Relaxed structures: Fm-3m BaS(100) on Fm-3m KCl(100)

1 cell of BaS(100) on 1 of KCl(100), with [01-1] along [011]; the film is strained by −2.3% and −2.3% in the plane and +1.1% along its normal. The learned potential PET-MAD placed the film on the substrate, for up to three pairs of terminations. DFT then relaxed up to 6 Å on each side of the interface, with the rest of the substrate held and the rest of the film rigid, and the same atoms of each slab alone.

The interface (6 Ba, 6 Cl, 6 K and 6 S atoms), relaxed in r2SCAN+rVV10:
24
Lattice="4.4126 0 0 0 4.4126 0 0 0 48" pbc="T T F"
Cl 4.41 0.002 6.565
K 2.205 2.208 6.59
K 0.007 0.005 9.683
Cl 2.209 2.209 9.683
Cl 0 0 12.807
K 2.206 2.206 12.807
K 0 0 15.927
Cl 2.206 2.206 15.927
Cl 0.018 0.019 19.037
K 2.226 2.227 19.041
Cl 2.218 2.232 22.144
K 0.011 0.024 22.186
S 0.015 0.027 25.369
Ba 2.221 2.233 25.377
Ba 0.014 0.029 28.579
S 2.221 2.235 28.565
S 0.015 0.028 31.797
Ba 2.222 2.235 31.797
Ba 0.015 0.028 35.025
S 2.222 2.235 35.025
S 0.018 0.035 38.265
Ba 2.226 2.239 38.256
Ba 0.019 0.029 41.435
S 2.225 2.236 41.415

The strained slab of Fm-3m BaS(100) alone (6 Ba and 6 S atoms), relaxed in r2SCAN+rVV10:
12
Lattice="4.4126 0 0 0 4.4126 0 0 0 30.24" pbc="T T F"
S 0.021 0.03 7.117
Ba 2.227 2.235 7.096
Ba 0.017 0.03 10.274
S 2.223 2.238 10.265
S 0.016 0.027 13.506
Ba 2.222 2.233 13.506
Ba 0.016 0.027 16.733
S 2.222 2.233 16.733
S 0.019 0.033 19.974
Ba 2.226 2.238 19.965
Ba 0.02 0.028 23.144
S 2.226 2.235 23.123
